Relaxed structures: P42/mnm TaO2(100) on Pm-3m CsPbCl3(110)

10 cells of TaO2(100) on 3 of CsPbCl3(110), with [010] along [1-11]; the film is strained by −1.6% and −3.4% in the plane and +2.8% along its normal. The learned potential PET-MAD placed the film on the substrate, for up to three pairs of terminations. DFT then relaxed up to 6 Å on each side of the interface, with the rest of the substrate held and the rest of the film rigid, and the same atoms of each slab alone.

The interface (45 Cl, 15 Cs, 100 O, 15 Pb and 50 Ta atoms), relaxed in r2SCAN+rVV10:
225
Lattice="5.6251 7.9551 0 -11.2503 7.9551 0 0 0 46.08" pbc="T T F"
Cl -8.445 6.743 7.105
Cl -2.82 6.743 7.105
Cl 2.805 6.743 7.105
Pb -2.821 4.307 8.199
Pb 2.804 4.307 8.199
Pb -2.821 12.262 8.199
Cl -5.628 4.157 8.631
Cl -0.002 4.157 8.631
Cl -5.628 12.113 8.631
Cs -0.005 0.031 8.706
Cs -5.63 7.986 8.706
Cs -0.005 7.986 8.706
Cl -8.446 9.808 10.117
Cl -2.82 9.808 10.117
Cl 2.805 9.808 10.117
Cl -2.81 5.548 10.582
Cl 2.815 5.548 10.582
Cl -2.81 13.504 10.582
Cl 0 0 12.26
Cs -5.625 3.978 12.26
Cs 0 3.978 12.26
Pb -8.438 7.955 12.26
Cl -5.625 7.955 12.26
Pb -2.813 7.955 12.26
Cl 0 7.955 12.26
Pb 2.813 7.955 12.26
Cs -5.625 11.933 12.26
Cl -2.813 1.989 14.249
Cl -8.438 5.966 14.249
Cl -2.813 5.966 14.249
Cl 2.813 5.966 14.249
Cl -8.438 9.944 14.249
Cl -2.813 9.944 14.249
Cs 0 0 16.238
Cl -5.625 3.978 16.238
Pb -2.813 3.978 16.238
Cl 0 3.978 16.238
Pb 2.813 3.978 16.238
Cs -5.625 7.955 16.238
Cs 0 7.955 16.238
Cl -5.625 11.933 16.238
Pb -2.813 11.933 16.238
Cl -2.813 1.989 18.227
Cl -8.438 5.966 18.227
Cl -2.813 5.966 18.227
Cl 2.813 5.966 18.227
Cl -8.438 9.944 18.227
Cl -2.813 9.944 18.227
Cl 0 0 20.215
Cs -5.625 3.978 20.215
Cs 0 3.978 20.215
Pb -8.438 7.955 20.215
Cl -5.625 7.955 20.215
Pb -2.813 7.955 20.215
Cl 0 7.955 20.215
Pb 2.813 7.955 20.215
Cs -5.625 11.933 20.215
Cl 2.916 5.828 22.046
Cl -2.969 5.877 22.153
Cl -8.403 9.976 22.199
Cl -2.853 10.014 22.231
Cl 2.979 9.739 22.402
Cl -8.134 5.967 22.472
Cl 0.019 4.209 23.588
Cl 0.088 11.525 23.568
Cs -0.275 7.923 23.744
Cl -5.429 12.066 23.719
Cs -5.623 8.244 23.843
Cs -5.637 15.623 23.784
Pb -2.747 3.865 24.161
Pb 2.758 4.016 24.24
Pb -2.555 11.982 24.357
Cl 2.443 7.157 25.784
Cl -8.601 8.912 25.866
Cl -4.053 5.88 26.069
O -0.76 1.41 26.195
O -7.699 5.84 26.19
O -2.37 8.698 26.204
O -3.292 2.668 26.337
O -7.129 11.704 26.293
O -0.646 6.387 26.471
O -5.188 9.536 26.53
O 1.484 4.36 26.57
O -0.483 11.464 26.775
O -4.896 14.69 26.772
Ta 0.969 6.015 27.465
Ta -8.715 6.915 27.508
Ta 0.299 0.523 27.6
Ta -1.877 2.083 27.644
Ta -4.348 3.788 27.563
Ta -1.421 7.755 27.648
Ta -3.568 9.257 27.633
Ta -5.96 10.939 27.631
Ta -6.532 5.223 27.704
Ta 3.053 4.397 27.831
O -6.888 7.127 28.448
O 0.437 7.836 28.426
O -4.09 11.08 28.437
O -0.121 2.341 28.542
O -2.408 3.845 28.473
O -6.294 12.698 28.545
O 2.637 6.201 28.648
O -1.831 9.538 28.595
O -9.218 8.552 28.68
O -4.807 5.358 28.776
O 0.138 5.075 28.973
O -2.215 6.607 28.99
O -4.368 8.138 29.002
O 2.901 8.919 28.961
O -6.684 9.824 29.015
O 0.727 10.618 29.043
O -3.755 13.803 29.037
O 5.121 7.475 29.084
O 2.316 3.311 29.186
O -1.645 12.179 29.159
Ta -1.644 4.904 30.075
Ta -6.167 8.08 30.084
Ta 1.114 8.895 30.085
Ta -3.434 12.119 30.146
Ta -5.561 13.691 30.113
Ta 0.47 3.387 30.151
Ta -3.91 6.477 30.154
Ta 3.414 7.273 30.155
Ta -8.365 9.565 30.181
Ta -1.019 10.426 30.157
O 1.044 1.629 31.101
O -1.257 3.168 31.116
O -3.44 4.769 31.131
O 3.863 5.565 31.118
O -5.696 6.371 31.137
O 1.612 7.151 31.106
O -7.92 7.859 31.123
O -0.639 8.691 31.117
O -2.879 10.357 31.075
O -5.188 11.918 31.104
O 1.339 4.388 31.61
O -0.924 5.965 31.611
O -3.185 7.56 31.63
O 4.134 8.353 31.624
O -5.41 9.158 31.581
O 1.896 9.925 31.592
O -7.695 10.709 31.646
O -0.362 11.554 31.622
O -2.629 13.096 31.64
O -4.861 14.732 31.629
Ta 0.296 0.532 32.656
Ta -1.954 2.123 32.656
Ta -4.204 3.714 32.656
Ta 3.109 4.509 32.656
Ta -6.454 5.305 32.656
Ta 0.859 6.1 32.656
Ta -8.704 6.896 32.656
Ta -1.391 7.691 32.656
Ta -3.641 9.282 32.656
Ta -5.891 10.873 32.656
O -0.164 2.265 33.694
O -2.414 3.857 33.694
O -4.664 5.447 33.694
O 2.648 6.243 33.694
O -6.914 7.038 33.694
O 0.398 7.834 33.694
O -9.164 8.63 33.694
O -1.852 9.425 33.694
O -4.102 11.016 33.694
O -6.352 12.607 33.694
O 2.391 3.488 34.224
O 0.141 5.079 34.224
O -2.109 6.67 34.224
O 5.204 7.466 34.224
O -4.359 8.261 34.224
O 2.954 9.057 34.224
O -6.609 9.852 34.224
O 0.704 10.648 34.224
O -1.546 12.239 34.224
O -3.796 13.83 34.224
Ta 0.57 3.301 35.177
Ta -1.68 4.892 35.177
Ta -3.93 6.483 35.177
Ta 3.382 7.279 35.177
Ta -6.18 8.074 35.177
Ta 1.132 8.87 35.177
Ta -8.431 9.665 35.177
Ta -1.118 10.461 35.177
Ta -3.368 12.052 35.177
Ta -5.618 13.643 35.177
O 0.988 1.506 36.183
O -1.262 3.097 36.183
O -3.512 4.688 36.183
O 3.801 5.484 36.183
O -5.762 6.279 36.183
O 1.551 7.075 36.183
O -8.012 7.87 36.183
O -0.699 8.666 36.183
O -2.949 10.257 36.183
O -5.199 11.848 36.183
O 1.178 4.154 36.935
O -1.072 5.745 36.935
O -3.323 7.337 36.935
O 3.99 8.132 36.935
O -5.573 8.928 36.935
O 1.74 9.723 36.935
O -7.823 10.518 36.935
O -0.51 11.314 36.935
O -2.76 12.905 36.935
O -5.01 14.496 36.935
Ta 0.262 0.473 37.596
Ta -1.988 2.064 37.596
Ta -4.238 3.655 37.596
Ta 3.075 4.45 37.596
Ta -6.488 5.246 37.596
Ta 0.825 6.041 37.596
Ta -8.738 6.837 37.596
Ta -1.425 7.632 37.596
Ta -3.675 9.223 37.596
Ta -5.925 10.814 37.596
O -0.606 1.634 38.882
O -2.856 3.225 38.882
O -5.106 4.816 38.882
O 2.207 5.611 38.882
O -7.356 6.407 38.882
O -0.043 7.202 38.882
O -9.606 7.998 38.882
O -2.293 8.793 38.882
O -4.543 10.384 38.882
O -6.793 11.975 38.882

The strained slab of P42/mnm TaO2(100) alone (100 O and 50 Ta atoms), relaxed in r2SCAN+rVV10:
150
Lattice="5.6251 7.9551 0 -11.2503 7.9551 0 0 0 25.6" pbc="T T F"
O -0.626 1.282 6.375
O -7.555 6.227 6.432
O -0.203 6.949 6.375
O -4.481 10.019 6.433
O 1.599 4.582 6.829
O 2.164 10.146 6.829
O -7.364 10.952 6.826
O -0.091 11.777 6.825
O -3.222 7.311 6.993
O -4.903 14.469 6.992
Ta -1.786 1.899 7.775
Ta -6.555 5.301 7.782
Ta 0.765 6.062 7.776
Ta -8.788 6.675 7.848
Ta -1.424 7.5 7.763
Ta -10.952 8.269 7.764
Ta -3.649 9.005 7.849
Ta -5.688 10.655 7.781
Ta -4.272 3.452 7.972
Ta -8.193 12.191 7.972
O -2.38 3.717 8.622
O 2.677 6.108 8.624
O -0.067 2.158 8.749
O -4.668 5.283 8.717
O 0.436 7.77 8.749
O -9.143 8.489 8.721
O -1.821 9.279 8.72
O -6.335 12.428 8.717
O -6.886 6.926 8.826
O -4.048 10.884 8.826
O 0.133 4.901 9.239
O 2.954 8.872 9.239
O -6.628 9.654 9.234
O -1.561 12.037 9.234
O -2.112 6.501 9.322
O -6.04 15.242 9.322
O -4.392 8.022 9.391
O 0.67 10.393 9.372
O -8.923 11.209 9.372
O -3.844 13.602 9.39
Ta -1.656 4.755 10.312
Ta -3.862 6.281 10.347
Ta 3.412 7.138 10.313
Ta -8.36 9.456 10.349
Ta -1.17 10.338 10.349
Ta -5.661 13.52 10.347
Ta 0.479 3.19 10.369
Ta -6.207 7.974 10.367
Ta 1.225 8.63 10.369
Ta -3.285 11.875 10.367
O -1.25 2.973 11.316
O -3.471 4.556 11.317
O -5.677 6.188 11.312
O 1.598 6.926 11.316
O -7.995 7.74 11.337
O -0.613 8.569 11.309
O -10.215 9.392 11.309
O -2.91 10.11 11.337
O -5.146 11.779 11.312
O -7.418 13.314 11.316
O 1.327 4.189 11.85
O -7.686 10.553 11.843
O -0.362 11.341 11.843
O -0.933 5.774 11.857
O -3.182 7.349 11.866
O 4.132 8.158 11.856
O -5.429 8.962 11.878
O 1.884 9.761 11.85
O -2.614 12.938 11.878
O -4.884 14.519 11.865
Ta -1.95 1.947 12.872
Ta -4.2 3.538 12.872
Ta -6.45 5.129 12.872
Ta 0.862 5.925 12.872
Ta -8.7 6.72 12.872
Ta -1.388 7.516 12.872
Ta -10.951 8.311 12.872
Ta -3.638 9.107 12.872
Ta -5.888 10.698 12.872
Ta -8.138 12.289 12.872
O -0.161 2.09 13.91
O -2.411 3.681 13.91
O -4.661 5.272 13.91
O 2.652 6.068 13.91
O -6.911 6.863 13.91
O 0.402 7.659 13.91
O -9.161 8.454 13.91
O -1.848 9.25 13.91
O -4.098 10.841 13.91
O -6.348 12.432 13.91
O 0.145 4.904 14.441
O -2.105 6.495 14.441
O -4.355 8.086 14.441
O 2.957 8.881 14.441
O -6.606 9.677 14.441
O 0.707 10.472 14.441
O -8.856 11.268 14.441
O -1.543 12.063 14.441
O -3.793 13.654 14.441
O -6.043 15.245 14.441
Ta 0.573 3.126 15.394
Ta -1.677 4.717 15.394
Ta -3.927 6.308 15.394
Ta 3.386 7.103 15.394
Ta -6.177 7.899 15.394
Ta 1.136 8.694 15.394
Ta -8.427 9.49 15.394
Ta -1.114 10.285 15.394
Ta -3.364 11.876 15.394
Ta -5.614 13.467 15.394
O -1.258 2.922 16.4
O -3.509 4.513 16.4
O -5.759 6.104 16.4
O 1.554 6.899 16.4
O -8.009 7.695 16.4
O -0.696 8.491 16.4
O -10.259 9.286 16.4
O -2.946 10.082 16.4
O -5.196 11.673 16.4
O -7.446 13.264 16.4
O 1.181 3.979 17.151
O -1.069 5.57 17.151
O -3.319 7.161 17.151
O 3.994 7.957 17.151
O -5.569 8.752 17.151
O 1.744 9.548 17.151
O -7.819 10.343 17.151
O -0.507 11.139 17.151
O -2.757 12.73 17.151
O -5.007 14.321 17.151
Ta -1.984 1.888 17.813
Ta -4.234 3.479 17.813
Ta -6.484 5.07 17.813
Ta 0.828 5.866 17.813
Ta -8.735 6.661 17.813
Ta -1.422 7.457 17.813
Ta -10.985 8.252 17.813
Ta -3.672 9.048 17.813
Ta -5.922 10.639 17.813
Ta -8.172 12.23 17.813
O -0.602 1.458 19.098
O -2.852 3.049 19.098
O -5.102 4.64 19.098
O 2.21 5.436 19.098
O -7.352 6.231 19.098
O -0.04 7.027 19.098
O -9.603 7.822 19.098
O -2.29 8.618 19.098
O -4.54 10.209 19.098
O -6.79 11.8 19.098
